Relaxed surfaces of Pd33Se4 (Amm2)

Miller indices refer to the conventional cell with roughly a = 7.8 Å, b = 3.9 Å, c = 38.8 Å. A slab's termination, or an adsorbate's site, needn't be the most stable one. Unless it was free, the lattice is the bulk crystal's, which may come from another functional.

A (001) slab (66 Pd and 8 Se atoms, net moment 16.5 μB), relaxed in r2SCAN+rVV10 with the first 48 atoms held:
74
Lattice="3.927 0 0 0 15.6604 0 0 0 33.7051" pbc="T T F"
Pd 1.963 3.915 12.004
Pd 1.963 11.745 12.004
Pd 1.963 0 12.057
Pd 0 1.969 12.095
Pd 0 5.861 12.095
Pd 1.963 7.83 12.057
Pd 0 9.799 12.095
Pd 0 13.692 12.095
Pd 0 0 13.999
Pd 1.963 1.968 14.005
Pd 0 3.915 13.989
Pd 1.963 5.862 14.005
Pd 0 7.83 13.999
Pd 1.963 9.798 14.005
Pd 0 11.745 13.989
Pd 1.963 13.692 14.005
Pd 1.963 0 15.928
Pd 0 1.961 15.915
Pd 1.963 3.915 15.937
Pd 0 5.869 15.915
Pd 1.963 7.83 15.928
Pd 0 9.791 15.915
Pd 1.963 11.745 15.937
Pd 0 13.699 15.915
Pd 1.963 1.958 17.836
Pd 1.963 5.872 17.836
Pd 1.963 9.788 17.836
Pd 1.963 13.703 17.836
Pd 0 0 17.851
Pd 0 3.915 17.863
Pd 0 7.83 17.851
Pd 0 11.745 17.863
Pd 1.963 0 19.761
Pd 0 1.95 19.773
Pd 1.963 3.915 19.772
Pd 0 5.88 19.773
Pd 1.963 7.83 19.761
Pd 0 9.78 19.773
Pd 1.963 11.745 19.772
Pd 0 13.71 19.773
Pd 0 0 21.692
Pd 1.963 1.929 21.74
Pd 0 3.915 21.654
Pd 1.963 5.901 21.74
Pd 0 7.83 21.692
Pd 1.963 9.76 21.74
Pd 0 11.745 21.654
Pd 1.963 13.731 21.74
Pd 0 1.93 8.17
Se 1.963 0.118 8.499
Se 1.964 3.784 8.489
Se 1.964 7.832 8.637
Se 1.964 11.737 8.621
Pd 0 3.973 10.082
Pd 1.964 5.865 10.062
Pd 0 7.812 10.102
Pd 1.964 9.784 10.094
Pd 0 11.763 10.072
Pd 1.963 13.716 10.052
Pd 0 15.598 10.128
Pd 1.963 1.948 10.18
Pd 1.964 7.83 23.609
Pd 1.964 0 23.698
Pd 0 1.981 23.682
Pd 1.963 3.925 23.688
Pd 0 5.807 23.667
Pd 0 9.853 23.668
Pd 1.963 11.735 23.689
Pd 0 13.68 23.682
Se 1.964 1.967 25.141
Se 1.964 13.694 25.139
Se 1.961 5.987 25.275
Se 1.961 9.671 25.277
Pd 3.925 7.83 25.607

A (101) slab (99 Pd and 12 Se atoms, net moment 20.6 μB), relaxed in r2SCAN+rVV10 with the first 41 atoms held:
111
Lattice="3.927 0 0 0 39.6315 0 0 0 26.5747" pbc="T T F"
Pd 1.963 23.119 11.35
Pd 0 3.266 11.357
Pd 0 13.062 11.391
Pd 1.963 32.874 11.369
Pd 0 21.219 11.733
Pd 0 31.002 11.747
Pd 1.963 1.273 11.759
Pd 1.963 11.19 11.768
Pd 0 9.317 12.138
Pd 1.963 29.131 12.131
Pd 1.963 38.12 12.32
Pd 1.963 7.433 12.514
Pd 0 27.248 12.514
Se 1.963 16.906 12.602
Se 0 36.67 12.612
Pd 0 5.532 12.89
Pd 0 15.454 12.894
Pd 1.963 25.351 12.904
Pd 1.963 35.174 12.914
Pd 1.963 3.6 13.258
Pd 1.963 13.536 13.281
Pd 0 23.427 13.313
Pd 0 33.3 13.291
Pd 0 1.68 13.686
Pd 0 11.59 13.673
Pd 1.963 21.491 13.662
Pd 1.963 31.396 13.675
Se 0 20.02 13.879
Se 1.963 0.24 14.056
Pd 1.963 9.681 14.058
Pd 0 29.505 14.056
Pd 0 7.793 14.438
Pd 1.963 27.62 14.436
Pd 1.963 5.921 14.816
Pd 1.963 15.813 14.816
Pd 0 25.748 14.814
Pd 0 35.63 14.822
Pd 0 4.076 15.188
Pd 0 13.831 15.207
Pd 1.963 23.855 15.195
Pd 1.963 33.652 15.229
Pd 0 33.699 7.126
Pd 1.963 14.012 7.198
Pd 0 12.192 7.606
Pd 1.963 31.917 7.569
Pd 0 30.148 7.937
Pd 1.963 10.386 7.954
Pd 0 8.527 8.335
Pd 1.963 28.318 8.326
Se 0 35.672 8.564
Pd 1.963 6.662 8.719
Se 1.963 16.058 8.699
Pd 0 26.471 8.71
Pd 0 14.583 8.999
Pd 1.963 34.315 8.975
Pd 0 4.798 9.084
Pd 1.963 24.634 9.069
Pd 1.963 2.887 9.501
Pd 1.963 12.682 9.52
Pd 0 22.767 9.455
Pd 0 32.463 9.502
Pd 0 1.023 9.776
Pd 1.963 20.9 9.771
Pd 0 10.778 9.873
Se 0 19.487 9.937
Pd 1.963 30.573 9.864
Se 1.963 39.226 9.97
Pd 1.963 8.913 10.233
Pd 0 28.714 10.231
Pd 0 17.09 10.433
Pd 0 7.035 10.619
Pd 1.963 26.845 10.621
Pd 0 34.852 10.926
Pd 1.963 5.147 10.991
Pd 1.963 15.018 10.965
Pd 0 24.973 11.006
Pd 1.963 11.961 15.561
Pd 0 21.834 15.62
Pd 0 31.772 15.583
Pd 1.963 2.137 15.663
Pd 0 10.089 15.945
Pd 1.963 29.895 15.954
Pd 0 19.028 16.241
Pd 1.963 8.225 16.338
Pd 0 28.023 16.335
Se 1.963 17.507 16.607
Pd 0 6.378 16.709
Pd 1.963 26.148 16.693
Se 0 37.159 16.729
Pd 0 16.067 16.818
Pd 1.963 35.794 16.879
Pd 0 24.23 17.038
Pd 1.963 4.512 17.083
Pd 1.963 14.189 17.077
Pd 0 33.989 17.097
Pd 0 12.319 17.482
Pd 1.963 32.112 17.505
Pd 0 2.663 17.604
Pd 1.963 22.341 17.587
Pd 1.963 10.479 17.855
Pd 0 30.259 17.86
Se 1.963 1.315 18.029
Se 0 20.94 17.963
Pd 0 8.637 18.245
Pd 1.963 28.397 18.235
Pd 1.963 6.819 18.648
Pd 0 26.546 18.607
Pd 0 5.058 19.017
Pd 1.963 24.774 18.969
Pd 0 22.998 19.4
Pd 1.963 3.283 19.463

A (011) slab (99 Pd and 12 Se atoms, net moment 20.8 μB), relaxed in r2SCAN+rVV10 with the first 40 atoms held:
111
Lattice="7.8302 0 0 0 19.5241 0 0 0 25.7087" pbc="T T F"
Pd 0 19.29 10.755
Pd 3.915 2.66 11.047
Pd 0 2.757 11.057
Pd 1.969 4.696 11.253
Pd 5.861 4.696 11.253
Pd 0 6.59 11.444
Pd 3.915 6.581 11.443
Pd 1.961 8.496 11.637
Pd 5.869 8.496 11.637
Pd 0 10.423 11.832
Pd 3.915 10.434 11.833
Pd 1.95 12.335 12.025
Pd 5.88 12.335 12.025
Pd 0 14.244 12.218
Pd 3.915 14.207 12.214
Pd 1.97 16.249 12.421
Pd 5.86 16.249 12.421
Se 0 1.04 12.857
Se 3.915 0.988 12.852
Pd 1.961 2.49 13.003
Pd 5.869 2.49 13.003
Pd 3.915 4.409 13.197
Pd 0 4.461 13.203
Pd 1.968 6.399 13.399
Pd 5.862 6.399 13.399
Pd 0 8.313 13.592
Pd 3.915 8.321 13.593
Pd 1.958 10.21 13.784
Pd 5.872 10.21 13.784
Pd 0 12.126 13.977
Pd 3.915 12.137 13.979
Pd 1.929 14.095 14.176
Pd 5.901 14.095 14.176
Pd 3.915 15.938 14.363
Pd 0 16.07 14.376
Se 2.048 17.529 14.524
Se 5.782 17.529 14.524
Pd 0 18.895 14.662
Pd 3.915 2.265 14.954
Pd 0 2.362 14.964
Pd 0 3.42 7.143
Pd 3.915 3.404 7.137
Pd 1.958 5.238 7.381
Pd 5.872 5.238 7.381
Pd 0 7.046 7.567
Pd 3.915 7.036 7.573
Pd 1.962 8.908 7.764
Pd 5.869 8.908 7.764
Pd 0 10.808 7.955
Pd 3.915 10.817 7.96
Pd 1.951 12.683 8.146
Pd 5.879 12.683 8.146
Pd 0 14.512 8.347
Pd 3.915 14.484 8.327
Pd 1.968 16.366 8.47
Pd 5.862 16.366 8.47
Se 0 1.529 8.823
Se 3.915 1.592 8.793
Pd 1.946 2.98 9.03
Pd 5.885 2.98 9.03
Pd 0 4.918 9.349
Pd 3.915 4.881 9.359
Pd 1.963 6.828 9.524
Pd 5.867 6.828 9.524
Pd 0 8.716 9.702
Pd 3.915 8.721 9.705
Pd 1.956 10.599 9.892
Pd 5.874 10.599 9.892
Pd 0 12.489 10.097
Pd 3.915 12.498 10.102
Pd 1.937 14.422 10.325
Pd 5.893 14.422 10.325
Pd 3.915 16.309 10.408
Pd 0 16.421 10.415
Se 2.007 17.84 10.432
Se 5.823 17.84 10.432
Pd 1.966 4.308 15.13
Pd 5.865 4.308 15.13
Pd 0 6.207 15.317
Pd 3.915 6.194 15.33
Pd 1.96 8.104 15.521
Pd 5.87 8.104 15.521
Pd 0 10.028 15.717
Pd 3.915 10.017 15.71
Pd 1.958 11.925 15.897
Pd 5.872 11.925 15.897
Pd 0 13.832 16.1
Pd 3.915 13.823 16.079
Pd 1.954 15.835 16.344
Pd 5.876 15.835 16.344
Pd 1.951 2.159 16.849
Pd 5.879 2.159 16.849
Se 0 0.703 16.938
Pd 0 4.134 17.056
Pd 3.915 4.159 17.057
Pd 0 17.754 17.216
Pd 1.946 6.04 17.266
Pd 5.884 6.04 17.266
Pd 0 7.928 17.452
Pd 3.915 7.93 17.464
Pd 1.941 9.807 17.643
Pd 5.889 9.807 17.643
Pd 3.915 11.643 17.841
Pd 0 11.731 17.848
Pd 2.038 13.581 18
Pd 5.792 13.581 18
Se 3.915 2.096 18.219
Pd 3.915 15.513 18.253
Pd 0 15.142 18.472
Se 1.837 16.688 18.678
Se 5.993 16.688 18.678

A (001) slab (66 Pd and 8 Se atoms, net moment 16.5 μB), relaxed in r2SCAN+rVV10 with the first 40 atoms held:
74
Lattice="7.8302 0 0 0 7.8539 0 0 0 32.2786" pbc="T T F"
Pd 1.968 0 12.579
Pd 5.862 0 12.579
Pd 0 1.963 12.572
Pd 3.915 1.963 12.563
Pd 1.968 3.927 12.579
Pd 5.862 3.927 12.579
Pd 0 5.89 12.572
Pd 3.915 5.89 12.563
Pd 0 0 14.502
Pd 3.915 0 14.511
Pd 1.961 1.963 14.488
Pd 5.869 1.963 14.488
Pd 0 3.927 14.502
Pd 3.915 3.927 14.511
Pd 1.961 5.89 14.488
Pd 5.869 5.89 14.488
Pd 1.958 0 16.409
Pd 5.872 0 16.409
Pd 0 1.963 16.424
Pd 3.915 1.963 16.436
Pd 1.958 3.927 16.409
Pd 5.872 3.927 16.409
Pd 0 5.89 16.424
Pd 3.915 5.89 16.436
Pd 0 0 18.335
Pd 3.915 0 18.346
Pd 1.95 1.963 18.346
Pd 5.88 1.963 18.346
Pd 0 3.927 18.335
Pd 3.915 3.927 18.346
Pd 1.95 5.89 18.346
Pd 5.88 5.89 18.346
Pd 3.915 1.963 20.228
Pd 3.915 5.89 20.228
Pd 1.929 0 20.314
Pd 5.901 0 20.314
Pd 0 1.963 20.265
Pd 1.929 3.927 20.314
Pd 5.901 3.927 20.314
Pd 0 5.89 20.265
Se 0 0 7.194
Se 3.915 0 7.198
Se 0 3.927 7.194
Se 3.915 3.927 7.198
Pd 1.956 0 8.665
Pd 5.874 0 8.665
Pd 0 1.963 8.662
Pd 3.915 1.963 8.662
Pd 1.956 3.927 8.666
Pd 5.874 3.927 8.666
Pd 0 5.891 8.662
Pd 3.915 5.89 8.662
Pd 0 0 10.601
Pd 3.915 0 10.592
Pd 0 3.927 10.601
Pd 3.915 3.927 10.592
Pd 1.955 1.963 10.672
Pd 5.875 1.963 10.672
Pd 1.955 5.89 10.672
Pd 5.875 5.89 10.672
Pd 0 0 22.182
Pd 2.032 1.964 22.241
Pd 5.798 1.964 22.241
Pd 0 3.927 22.181
Pd 2.032 5.89 22.241
Pd 5.798 5.89 22.241
Pd 3.915 0.001 22.307
Pd 3.915 3.928 22.303
Se 1.856 3.926 23.835
Se 5.974 3.926 23.835
Se 1.854 7.853 23.839
Se 5.976 7.853 23.839
Pd 0 1.968 24.172
Pd 0 5.89 24.172

A (013) slab (99 Pd and 12 Se atoms, net moment 21.7 μB), relaxed in r2SCAN+rVV10 with the first 46 atoms held:
111
Lattice="7.8302 0 0 0 20.2986 0 0 0 27.0556" pbc="T T F"
Pd 1.95 14.903 11.258
Pd 5.88 14.903 11.258
Pd 0 1.674 11.35
Pd 1.968 8.814 11.463
Pd 5.862 8.814 11.463
Pd 0 16.74 11.815
Pd 3.915 16.704 11.804
Pd 0 10.655 12.021
Pd 3.915 10.663 12.024
Pd 3.915 4.457 12.194
Pd 0 4.551 12.222
Pd 1.97 18.668 12.4
Pd 5.86 18.668 12.4
Pd 1.958 12.48 12.575
Pd 5.872 12.48 12.575
Pd 1.969 6.417 12.788
Pd 5.861 6.417 12.788
Pd 0 14.323 13.134
Pd 3.915 14.333 13.137
Pd 0 8.238 13.34
Pd 3.915 8.229 13.338
Se 3.915 2.47 13.643
Se 0 2.52 13.658
Pd 1.929 16.216 13.708
Pd 5.901 16.216 13.708
Pd 1.961 10.071 13.896
Pd 5.869 10.071 13.896
Pd 1.961 3.914 14.081
Pd 5.869 3.914 14.081
Pd 3.915 17.988 14.245
Pd 0 18.116 14.284
Pd 0 11.925 14.458
Pd 3.915 11.936 14.462
Pd 3.915 5.76 14.641
Pd 0 5.81 14.656
Se 2.048 19.519 14.71
Se 5.782 19.519 14.71
Pd 1.95 13.764 15.016
Pd 5.88 13.764 15.016
Pd 0 0.535 15.108
Pd 1.968 7.674 15.221
Pd 5.862 7.674 15.221
Pd 0 15.6 15.573
Pd 3.915 15.564 15.562
Pd 0 9.515 15.779
Pd 3.915 9.523 15.782
Pd 0 8.288 7.283
Pd 1.951 10.057 7.803
Pd 5.88 10.057 7.803
Pd 0 11.827 8.33
Pd 3.915 11.821 8.326
Pd 3.915 5.833 8.475
Pd 0 5.864 8.472
Pd 1.955 13.614 8.853
Pd 5.875 13.614 8.853
Pd 1.99 7.604 8.983
Pd 5.84 7.604 8.983
Pd 0 15.431 9.382
Pd 3.915 15.441 9.385
Pd 3.915 9.365 9.556
Pd 0 9.401 9.653
Se 0 3.759 9.799
Se 3.915 3.798 9.8
Pd 1.931 17.279 9.987
Pd 5.899 17.279 9.987
Pd 1.972 11.227 10.191
Pd 5.858 11.227 10.191
Pd 1.954 5.137 10.297
Pd 5.877 5.137 10.297
Pd 0 19.142 10.42
Pd 3.915 19.054 10.413
Pd 0 13.071 10.729
Pd 3.915 13.086 10.73
Se 1.975 0.197 10.776
Se 5.855 0.197 10.776
Pd 0 6.977 10.932
Pd 3.915 6.958 10.925
Pd 3.915 3.318 15.912
Pd 0 3.391 16.014
Pd 1.979 17.536 16.208
Pd 5.851 17.536 16.208
Pd 1.953 11.324 16.309
Pd 5.877 11.324 16.309
Pd 1.907 5.334 16.562
Pd 5.923 5.334 16.562
Pd 3.915 13.14 16.843
Pd 0 13.157 16.858
Pd 0 7.147 17.087
Pd 3.915 7.133 17.097
Pd 1.97 14.998 17.401
Pd 5.86 14.998 17.401
Pd 0 19.3 17.375
Se 0 1.46 17.626
Pd 1.964 8.938 17.633
Pd 5.867 8.938 17.633
Pd 2 2.805 17.693
Pd 5.83 2.805 17.693
Pd 3.915 16.816 18.102
Pd 3.915 4.738 18.197
Pd 0 10.759 18.191
Pd 3.915 10.765 18.194
Pd 0 16.694 18.151
Pd 1.953 12.537 18.727
Pd 5.877 12.537 18.727
Se 1.917 18.127 18.68
Se 5.914 18.127 18.68
Se 3.915 2.532 19.11
Pd 0 14.25 19.301
Pd 3.915 14.237 19.259
Pd 2.008 15.978 19.901
Pd 5.822 15.978 19.901

A (100) slab (66 Pd and 8 Se atoms, net moment 14.9 μB), relaxed in r2SCAN+rVV10 with the first 37 atoms held:
74
Lattice="3.927 0 0 -1.9635 19.4251 0 0 0 28.0734" pbc="T T F"
Pd 1.963 0.036 11.055
Pd 1.963 2.876 11.055
Pd 0 4.91 11.055
Pd 1.963 6.84 11.055
Pd 0 8.751 11.055
Pd 1.963 10.673 11.055
Pd 0 12.603 11.055
Pd 1.963 14.544 11.055
Pd 0 16.456 11.055
Se 1.963 17.982 11.055
Pd 0 2.895 13.025
Pd 1.963 4.861 12.985
Pd 0 6.829 13.005
Pd 1.963 8.766 13.013
Pd 0 10.687 13.016
Pd 1.963 12.596 13.023
Pd 0 14.506 13.024
Pd 1.963 16.526 13.016
Se 1.963 1.41 13.103
Pd 1.963 3.009 14.97
Pd 0 4.947 14.97
Pd 1.963 6.829 14.97
Pd 0 8.739 14.97
Pd 1.963 10.664 14.97
Pd 0 12.612 14.97
Pd 1.963 14.597 14.97
Pd 0 16.553 14.97
Se 1.963 18.035 14.97
Se 1.963 1.41 16.837
Pd 0 2.895 16.915
Pd 0 6.829 16.935
Pd 1.963 8.766 16.927
Pd 0 10.687 16.924
Pd 1.963 12.596 16.917
Pd 0 14.506 16.916
Pd 1.963 16.526 16.925
Pd 1.963 4.861 16.956
Se 1.963 17.547 6.879
Pd 0 16.192 7.01
Pd 1.963 3.217 7.105
Pd 0 5.052 7.178
Pd 1.963 6.865 7.183
Pd 0 8.749 7.178
Pd 1.963 10.643 7.176
Pd 0 12.524 7.166
Pd 1.963 14.413 7.198
Se 1.963 1.501 8.926
Pd 0 2.943 9.019
Pd 0 6.856 9.135
Pd 1.963 8.763 9.117
Pd 0 10.668 9.12
Pd 1.963 12.569 9.122
Pd 0 14.477 9.12
Pd 1.963 16.488 9.065
Pd 1.963 4.905 9.171
Pd 1.963 14.51 18.814
Pd 1.963 2.91 18.874
Pd 0 4.925 18.857
Pd 1.963 6.847 18.862
Pd 0 8.758 18.861
Pd 1.963 10.668 18.865
Pd 0 12.573 18.85
Pd 0 16.48 18.909
Se 1.963 17.963 19.034
Pd 1.963 0.087 19.084
Pd 1.963 4.955 20.765
Pd 0 6.877 20.804
Pd 1.963 8.773 20.801
Pd 0 10.673 20.803
Pd 1.963 12.563 20.804
Pd 0 14.403 20.786
Pd 1.963 16.288 20.828
Pd 0 3.124 20.908
Se 1.963 1.714 21.02

A (102) slab (66 Pd and 8 Se atoms, net moment 15.3 μB), relaxed in r2SCAN+rVV10 with the first 50 atoms held:
74
Lattice="3.927 0 0 -1.9635 20.9439 0 0 0 32.0892" pbc="T T F"
Pd 0 9.791 11.513
Pd 0 15.123 11.486
Pd 0 20.319 11.472
Pd 0 3.714 11.864
Se 1.963 13.751 12.039
Pd 1.963 8.02 12.228
Pd 1.963 18.511 12.245
Pd 1.963 1.943 12.578
Pd 0 12.335 12.61
Pd 0 6.251 12.948
Se 0 17.162 12.872
Pd 0 0.197 13.281
Pd 1.963 10.562 13.325
Pd 1.963 4.471 13.669
Pd 0 19.344 14.006
Pd 0 8.761 14.051
Pd 0 2.677 14.401
Pd 1.963 13.133 14.402
Pd 1.963 6.972 14.772
Pd 1.963 0.86 15.155
Pd 0 11.263 15.165
Pd 0 5.189 15.491
Se 1.963 15.264 15.651
Pd 1.963 9.491 15.878
Pd 1.963 19.965 15.853
Pd 1.963 3.417 16.205
Pd 0 13.889 16.205
Se 0 18.558 16.336
Pd 0 7.718 16.586
Pd 0 1.626 16.927
Pd 1.963 12.075 16.936
Pd 1.963 5.935 17.301
Pd 0 10.234 17.678
Pd 0 20.684 17.687
Pd 0 4.135 18.018
Pd 1.963 14.594 18.028
Pd 1.963 8.427 18.406
Pd 1.963 2.303 18.734
Pd 0 18.05 18.749
Pd 0 12.718 18.775
Pd 0 6.642 19.126
Se 1.963 16.678 19.302
Pd 0 0.494 19.507
Pd 1.963 10.947 19.49
Pd 1.963 4.87 19.84
Pd 0 15.263 19.872
Se 0 20.09 20.135
Pd 0 9.179 20.21
Pd 0 3.125 20.544
Pd 1.963 13.49 20.587
Pd 1.963 9.762 7.18
Pd 0 8.108 7.948
Se 1.963 11.968 8.224
Pd 1.963 6.458 8.643
Pd 0 10.724 8.886
Pd 0 4.741 9.352
Pd 1.963 9.027 9.753
Pd 1.963 2.988 10.063
Pd 0 7.242 10.46
Pd 1.963 11.658 10.703
Pd 0 1.228 10.773
Pd 1.963 5.48 11.159
Pd 1.963 7.422 20.913
Pd 0 11.67 21.286
Pd 1.963 1.318 21.376
Pd 0 5.678 21.616
Pd 1.963 9.92 22.009
Pd 1.963 3.923 22.329
Pd 0 8.178 22.725
Pd 0 2.229 23.189
Pd 1.963 6.481 23.443
Se 1.963 0.996 23.856
Pd 0 4.841 24.138
Pd 1.963 3.192 24.907

A (111) slab (99 Pd and 12 Se atoms, net moment 24.2 μB), relaxed in r2SCAN+rVV10 with the first 43 atoms held:
111
Lattice="8.7597 0 0 0.8802 19.5043 0 0 0 24.7741" pbc="T T F"
Pd 8.76 4.861 10.462
Pd 7.035 14.582 10.472
Pd 4.38 6.785 10.636
Pd 2.641 16.542 10.642
Se 6.929 18.025 10.73
Pd 8.76 8.717 10.811
Pd 4.38 10.643 10.985
Pd 1.753 2.809 11.159
Pd 8.76 12.534 11.155
Pd 6.12 4.82 11.335
Pd 4.38 14.419 11.326
Pd 1.759 6.722 11.516
Pd 8.76 16.482 11.512
Pd 6.126 8.624 11.682
Pd 8.76 19.31 11.768
Se 3.5 1.227 11.896
Pd 1.75 10.537 11.856
Pd 7.879 2.799 12.038
Pd 6.136 12.466 12.034
Pd 3.5 4.65 12.205
Pd 1.725 14.427 12.195
Pd 7.879 6.637 12.385
Pd 6.119 16.385 12.379
Pd 3.5 8.567 12.559
Se 1.831 17.86 12.559
Pd 7.879 10.473 12.732
Pd 5.247 2.651 12.904
Pd 3.5 12.387 12.904
Pd 0.88 4.662 13.093
Pd 7.879 14.298 13.077
Pd 3.5 16.191 13.248
Pd 5.24 6.565 13.255
Pd 0.873 8.466 13.433
Se 6.999 1.121 13.649
Pd 5.249 10.379 13.604
Pd 2.619 2.544 13.777
Pd 0.863 12.309 13.775
Pd 6.999 4.545 13.958
Pd 5.275 14.267 13.968
Pd 2.619 6.469 14.132
Pd 0.881 16.226 14.138
Se 5.168 17.709 14.226
Pd 6.999 8.401 14.307
Se 8.841 17.932 7.149
Pd 3.019 4.349 7.215
Pd 6.166 7.155 7.296
Pd 1.801 9.031 7.463
Pd 1.378 15.934 7.473
Pd 6.153 10.927 7.628
Pd 1.741 12.892 7.768
Se 4.802 2.853 7.867
Pd 7.903 5.205 7.898
Pd 3.503 7.013 8.02
Pd 6.18 14.705 7.964
Pd 7.913 8.951 8.2
Se 3.275 17.193 8.305
Pd 3.499 10.898 8.361
Pd 0.91 3.263 8.493
Pd 7.891 12.762 8.521
Pd 5.29 5.04 8.697
Pd 3.499 14.706 8.698
Pd 0.893 6.922 8.824
Pd 7.841 16.658 8.887
Pd 5.209 8.891 9.047
Pd 0.854 10.804 9.208
Pd 6.987 2.958 9.313
Pd 1.238 18.544 9.26
Pd 5.237 12.703 9.392
Pd 0.829 14.585 9.636
Pd 2.619 5 9.685
Pd 5.202 16.584 9.733
Pd 7.019 6.898 9.81
Se 8.81 1.445 9.908
Pd 2.622 8.782 9.961
Pd 7.005 10.699 10.143
Pd 4.398 2.846 10.258
Pd 2.62 12.626 10.307
Pd 2.625 10.322 14.446
Pd 8.76 2.508 14.633
Pd 7.007 12.212 14.61
Pd 4.391 4.498 14.793
Pd 2.641 14.108 14.784
Pd 8.789 6.416 15.035
Pd 6.997 16.204 15.02
Pd 4.397 8.31 15.202
Pd 8.806 10.23 15.379
Pd 7 19.026 15.355
Pd 4.433 12.125 15.539
Se 1.776 1.057 15.559
Pd 6.161 2.357 15.617
Pd 8.767 14.062 15.637
Pd 1.746 4.431 15.683
Pd 6.146 6.379 15.898
Pd 4.371 16.035 15.863
Pd 1.769 8.233 16.066
Pd 6.138 10.147 16.237
Se 8.809 17.439 16.189
Pd 1.75 12.073 16.4
Pd 3.501 2.466 16.478
Pd 7.858 4.403 16.511
Pd 6.135 13.981 16.535
Pd 3.502 6.245 16.676
Pd 1.82 15.816 16.704
Pd 7.896 8.183 16.814
Pd 3.475 10.085 16.959
Pd 7.851 12.017 17.126
Pd 0.809 2.458 17.231
Pd 3.554 13.9 17.294
Pd 5.28 4.358 17.355
Pd 7.942 15.68 17.566
Se 5.417 2.03 17.88

A (111) slab (99 Pd and 12 Se atoms, net moment 24.3 μB), relaxed in r2SCAN+rVV10 with the first 43 atoms held:
111
Lattice="8.7597 0 0 0.8802 19.5043 0 0 0 24.6804" pbc="T T F"
Pd 8.76 4.861 10.369
Pd 7.035 14.582 10.378
Pd 4.38 6.785 10.542
Pd 2.641 16.542 10.548
Se 6.929 18.025 10.636
Pd 8.76 8.717 10.717
Pd 4.38 10.643 10.891
Pd 1.753 2.809 11.066
Pd 8.76 12.534 11.062
Pd 6.12 4.82 11.241
Pd 4.38 14.419 11.232
Pd 1.759 6.722 11.422
Pd 8.76 16.482 11.419
Pd 6.126 8.624 11.588
Pd 8.76 19.31 11.674
Se 3.5 1.227 11.802
Pd 1.75 10.537 11.763
Pd 7.879 2.799 11.945
Pd 6.136 12.466 11.94
Pd 3.5 4.65 12.112
Pd 1.725 14.427 12.101
Pd 7.879 6.637 12.291
Pd 6.119 16.385 12.285
Pd 3.5 8.567 12.466
Se 1.831 17.86 12.465
Pd 7.879 10.473 12.638
Pd 5.247 2.651 12.811
Pd 3.5 12.387 12.811
Pd 0.88 4.662 12.999
Pd 7.879 14.298 12.984
Pd 5.24 6.565 13.161
Pd 3.5 16.191 13.155
Pd 0.873 8.466 13.339
Pd 5.249 10.379 13.51
Se 6.999 1.121 13.555
Pd 2.619 2.544 13.684
Pd 0.863 12.309 13.682
Pd 6.999 4.545 13.865
Pd 5.275 14.267 13.874
Pd 2.619 6.469 14.038
Pd 0.881 16.226 14.044
Se 5.168 17.709 14.132
Pd 6.999 8.401 14.213
Pd 3.055 4.322 7.138
Se 8.833 17.931 7.053
Pd 1.79 9.026 7.384
Pd 1.375 15.937 7.378
Pd 6.137 10.932 7.552
Pd 1.745 12.887 7.676
Se 4.903 2.899 7.761
Pd 7.91 5.182 7.853
Pd 6.18 14.705 7.87
Pd 3.458 7.001 7.97
Pd 7.896 8.954 8.137
Se 3.277 17.189 8.21
Pd 3.51 10.878 8.276
Pd 0.932 3.235 8.412
Pd 7.889 12.759 8.434
Pd 5.287 5.108 8.602
Pd 3.496 14.707 8.604
Pd 0.868 6.933 8.765
Pd 7.839 16.657 8.794
Pd 5.234 8.822 8.908
Pd 0.86 10.81 9.123
Pd 6.992 2.964 9.233
Pd 1.239 18.536 9.16
Pd 5.231 12.708 9.304
Pd 0.829 14.584 9.541
Pd 2.618 4.992 9.598
Pd 5.202 16.581 9.642
Pd 7 6.905 9.651
Se 8.819 1.429 9.821
Pd 2.635 8.784 9.872
Pd 6.993 10.693 10.052
Pd 4.398 2.848 10.156
Pd 2.619 12.625 10.215
Pd 2.624 10.317 14.36
Pd 7.006 12.211 14.517
Pd 8.752 2.512 14.561
Pd 4.404 4.507 14.707
Pd 2.639 14.107 14.687
Pd 8.759 6.418 14.867
Pd 6.996 16.2 14.926
Pd 4.402 8.312 15.114
Pd 8.796 10.231 15.285
Pd 7.003 19.024 15.252
Pd 4.434 12.128 15.44
Se 1.769 1.077 15.49
Pd 6.164 2.375 15.522
Pd 8.768 14.06 15.543
Pd 1.765 4.393 15.557
Pd 6.133 6.383 15.824
Pd 4.37 16.032 15.77
Pd 1.777 8.283 15.989
Pd 6.154 10.137 16.148
Se 8.813 17.44 16.092
Pd 1.75 12.072 16.307
Pd 3.512 2.475 16.394
Pd 6.136 13.981 16.442
Pd 7.85 4.41 16.463
Pd 3.487 6.246 16.613
Pd 1.821 15.811 16.61
Pd 7.899 8.168 16.752
Pd 3.505 10.104 16.872
Pd 7.851 12.019 17.036
Pd 0.832 2.508 17.173
Pd 3.557 13.896 17.2
Pd 5.274 4.364 17.285
Pd 0.862 6.189 17.365
Pd 7.943 15.683 17.47
Se 5.427 2.034 17.787
